Relaxed crystal structures

Zn3Al2S6 (R3), relaxed in r2SCANh:
{"group": "R3", "cell": {"a": 6.558, "c": 18.345}, "sites": [["Zn", "9b", 0.005, 0.3173, 0], ["Al", "3a", 0, 0, 0.1655], ["Al", "3a", 0, 0, 0.5021], ["S", "3a", 0, 0, 0.2897], ["S", "3a", 0, 0, 0.6268], ["S", "3a", 0, 0, 0.9507], ["S", "9b", 0.0162, 0.3353, 0.1277]]}

ZnAl2S4 (Fd-3m), relaxed in r2SCANh:
{"group": "Fd-3m", "origin": 2, "cell": {"a": 10.008}, "sites": [["Zn", "8a", 0.125, 0.125, 0.125], ["Al", "16d", 0.5, 0.5, 0.5], ["S", "32e", 0.2595, 0.2595, 0.2595]]}

Na3ZnAlS4 (I41cd), relaxed in r2SCANh:
{"group": "I4_1cd", "cell": {"a": 12.904, "c": 18.399}, "sites": [["Zn", "16b", 0.1196, 0.0761, 0.069], ["Al", "16b", 0.081, 0.8744, 0.9431], ["S", "8a", 0, 0, 0.1489], ["S", "8a", 0, 0, 0.8721], ["S", "16b", 0.2572, 0.1665, 0.1255], ["S", "16b", 0.2088, 0.9471, 1.0075], ["S", "16b", 0.0456, 0.2104, 1.0001], ["Na", "16b", 0.3828, 0.1167, 0.0009], ["Na", "16b", 0.1341, 0.3393, 0.1084], ["Na", "16b", 0.343, 0.8689, 0.8972]]}

Li2ZnAl2S5 (P21), relaxed in r2SCANh:
{"group": "P2_1", "cell": {"a": 7.787, "b": 6.213, "c": 16.396, "beta": 96.11}, "sites": [["Zn", "2a", 0.984, 0.0001, 0.9335], ["Zn", "2a", 0.4866, 0, 0.931], ["Li", "2a", 0.2823, -0.0036, 0.1357], ["Li", "2a", 0.0856, -0.0068, 0.3351], ["Li", "2a", 0.3851, -0.0074, 0.533], ["Li", "2a", 0.1771, -0.0069, 0.734], ["Al", "2a", 0.776, -0.001, 0.1299], ["Al", "2a", 0.5888, -0.0034, 0.3299], ["Al", "2a", 0.8807, -0.0048, 0.5303], ["Al", "2a", 0.6749, -0.0031, 0.7294], ["S", "2a", 0.9963, 0.377, 0.931], ["S", "2a", 0.475, 0.377, 0.9337], ["S", "2a", 0.279, 0.3878, 0.1385], ["S", "2a", 0.1023, 0.3848, 0.3376], ["S", "2a", 0.3697, 0.3836, 0.5385], ["S", "2a", 0.1903, 0.3856, 0.7384], ["S", "2a", 0.7795, 0.3625, 0.1264], ["S", "2a", 0.576, 0.3602, 0.3281], ["S", "2a", 0.8921, 0.3586, 0.5258], ["S", "2a", 0.6651, 0.3604, 0.7252]]}

Li2ZnAl2S5 (P21), relaxed in r2SCANh:
{"group": "P2_1", "cell": {"a": 6.604, "b": 6.219, "c": 10.199, "beta": 109.41}, "sites": [["Zn", "2a", 0.2184, 0, 0.7982], ["Al", "2a", 0.8307, -0.0186, -0.0037], ["Li", "2a", 0.4357, -0.0155, 0.2056], ["Li", "2a", 0.0292, -0.0134, 0.3981], ["Al", "2a", 0.6383, -0.0136, 0.5993], ["S", "2a", 0.2362, 0.3683, 0.8184], ["S", "2a", 0.8464, 0.351, 0.0021], ["S", "2a", 0.4335, 0.3806, 0.2027], ["S", "2a", 0.0416, 0.3725, 0.3946], ["S", "2a", 0.6177, 0.3494, 0.5867]]}

Zn4Al6S13 (I-43m), relaxed in r2SCANh:
{"group": "I-43m", "cell": {"a": 10.178}, "sites": [["Zn", "8c", 0.1397, 0.1397, 0.1397], ["Al", "12d", 0.25, 0.5, 0], ["S", "2a", 0, 0, 0], ["S", "24g", 0.1246, 0.1246, 0.3697]]}

Li3ZnAlS4 (P21), relaxed in r2SCANh:
{"group": "P2_1", "cell": {"a": 6.704, "b": 7.86, "c": 6.339, "beta": 87.49}, "sites": [["Al", "2a", 0.1713, 0, 0.1302], ["Li", "2a", 0.1754, 0.4782, 0.1369], ["Zn", "2a", 0.6515, 0.2305, 0.1485], ["Li", "2a", -0.0419, 0.2502, 0.4796], ["Li", "2a", 0.36, 0.2428, 0.6544], ["S", "2a", 0.181, -0.0136, 0.7735], ["S", "2a", 0.1503, 0.5005, 0.7415], ["S", "2a", 0.6915, 0.2532, 0.772], ["S", "2a", 0.6779, 0.726, 0.7328]]}

Li3ZnAlS4 (C2221), relaxed in r2SCANh:
{"group": "C222_1", "cell": {"a": 9.011, "b": 9.395, "c": 7.893}, "sites": [["Li", "4b", 0, 0.1606, 0.25], ["Li", "8c", 0.2456, 0.3498, 0.5089], ["Zn", "4a", 0.6592, 0, 0], ["Al", "4b", 0, 0.8395, 0.25], ["S", "8c", 0.0157, 0.2909, 0.9878], ["S", "8c", 0.2005, 0.0157, 0.7494]]}

Li3ZnAlS4 (P21), relaxed in r2SCAN:
{"group": "P2_1", "cell": {"a": 7.041, "b": 7.571, "c": 6.237, "beta": 89.89}, "sites": [["Al", "2a", 0.1703, 0, 0.1313], ["Zn", "2a", 0.1732, 0.4903, 0.1327], ["Li", "2a", 0.6456, 0.2397, 0.1672], ["Li", "2a", 0.9658, 0.2507, 0.4894], ["Li", "2a", 0.349, 0.2476, 0.6615], ["S", "2a", 0.1543, -0.0025, 0.7695], ["S", "2a", 0.1349, 0.4947, 0.7508], ["S", "2a", 0.6813, 0.2521, 0.758], ["S", "2a", 0.6854, 0.7395, 0.7324]]}

Li2ZnAl2S5 (Pna21), relaxed in r2SCAN:
{"group": "Pna2_1", "cell": {"a": 6.63, "b": 19.247, "c": 6.216}, "sites": [["Li", "4a", 0.8372, 0.8024, -0.0071], ["Zn", "4a", 0.3331, 0.8999, -0.0074], ["Al", "4a", 0.8315, 0.0011, -0.0043], ["Li", "4a", 0.3279, 0.104, 0], ["Al", "4a", 0.8287, 0.2013, 0.016], ["S", "4a", 0.8527, 0.7917, 0.3854], ["S", "4a", 0.315, 0.8989, 0.378], ["S", "4a", 0.8468, 0.0004, 0.365], ["S", "4a", 0.3364, 0.091, 0.3855], ["S", "4a", 0.8219, 0.1979, 0.3713]]}

Li3ZnAlS4 (Pc), relaxed in r2SCANh:
{"group": "Pn", "cell": {"a": 7.832, "b": 6.712, "c": 6.31, "beta": 90.47}, "sites": [["Zn", "2a", 0.125, 0.8032, 0], ["Al", "2a", 0.3732, 0.3087, 0.0024], ["Li", "2a", 0.6198, 0.8102, 0.9954], ["Li", "2a", 0.8802, 0.341, 0.8099], ["Li", "2a", 0.8717, 0.068, 0.1658], ["S", "2a", 0.107, 0.844, 0.3715], ["S", "2a", 0.3751, 0.3125, 0.3577], ["S", "2a", 0.6424, 0.8593, 0.3775], ["S", "2a", 0.8682, 0.3656, 0.4042]]}

Li2ZnAl2S5 (C2), relaxed in r2SCAN:
{"group": "I2", "cell": {"a": 8.522, "b": 5.423, "c": 8.51, "beta": 90.09}, "sites": [["Zn", "2a", 0, 0, 0], ["Li", "4c", 0.302, 0.5238, 0.8997], ["Al", "4c", 0.098, 0.5307, 0.2994], ["S", "4c", 0.1961, 0.2656, 0.112], ["S", "4c", 0.0921, 0.7628, 0.7973], ["S", "2b", 0.5, 0.8052, 0]]}

Li3ZnAlS4 (P1), relaxed in r2SCANh:
{"group": "P1", "cell": {"a": 6.689, "b": 7.808, "c": 6.425, "alpha": 90.8, "beta": 90.29, "gamma": 90.63}, "sites": [["Al", "1a", 0.171, 0, 0.13], ["Al", "1a", 0.8137, 0.5044, 0.835], ["Zn", "1a", 0.6702, 0.235, 0.1382], ["Zn", "1a", 0.3199, 0.7179, 0.8435], ["Li", "1a", 0.8114, 0.9616, 0.8632], ["Li", "1a", 0.3175, 0.2808, 0.8656], ["Li", "1a", 0.1595, 0.5138, 0.3246], ["Li", "1a", 0.6708, 0.7327, 0.3279], ["Li", "1a", 0.9801, 0.1973, 0.5446], ["Li", "1a", 0.4616, 0.0385, 0.5339], ["S", "1a", 0.1662, 0.9958, 0.7757], ["S", "1a", 0.8273, 0.4945, 0.1825], ["S", "1a", 0.1233, 0.4957, 0.7022], ["S", "1a", 0.8537, 0.0036, 0.2509], ["S", "1a", 0.6656, 0.2427, 0.7586], ["S", "1a", 0.3292, 0.7618, 0.2076], ["S", "1a", 0.6389, 0.7247, 0.7068], ["S", "1a", 0.337, 0.2318, 0.253]]}

Li3ZnAlS4 (Pna21), relaxed in r2SCANh:
{"group": "Pna2_1", "cell": {"a": 13.667, "b": 6.24, "c": 7.695}, "sites": [["Al", "4a", 0.0911, 0.6524, 0.25], ["Zn", "4a", 0.1704, 0.169, -0.0004], ["Li", "4a", 0.1847, 0.1828, 0.4998], ["Li", "4a", 0.4094, 0.1308, 0.2363], ["Li", "4a", 0.9911, 0.9608, -0.0345], ["S", "4a", 0.0894, 0.2924, 0.2461], ["S", "4a", 0.152, 0.7892, 0.0032], ["S", "4a", 0.1686, 0.7838, 0.4834], ["S", "4a", 0.4316, 0.7394, 0.2511]]}

Li3ZnAlS4 (P21), relaxed in r2SCANh:
{"group": "P2_1", "cell": {"a": 6.689, "b": 7.859, "c": 12.698, "beta": 87.2}, "sites": [["Al", "2a", 0.1706, 0, 0.0642], ["Al", "2a", 0.3407, 0.7272, 0.4272], ["Zn", "2a", 0.6513, 0.23, 0.076], ["Zn", "2a", 0.8289, 0.501, 0.4361], ["Li", "2a", 0.1772, 0.4758, 0.0668], ["Li", "2a", 0.9547, 0.2466, 0.2424], ["Li", "2a", 0.6345, 0.744, 0.1735], ["Li", "2a", 0.8308, 0.9614, 0.4333], ["Li", "2a", 0.0377, 0.7356, 0.2532], ["Li", "2a", 0.3647, 0.2291, 0.3283], ["S", "2a", 0.8197, 0.4874, 0.1147], ["S", "2a", 0.8486, -0.0006, 0.1296], ["S", "2a", 0.3079, 0.7522, 0.1106], ["S", "2a", 0.3205, 0.2249, 0.1344], ["S", "2a", 0.1819, 0.9658, 0.378], ["S", "2a", 0.1655, 0.4995, 0.3704], ["S", "2a", 0.6914, 0.2347, 0.3941], ["S", "2a", 0.6604, 0.7248, 0.366]]}
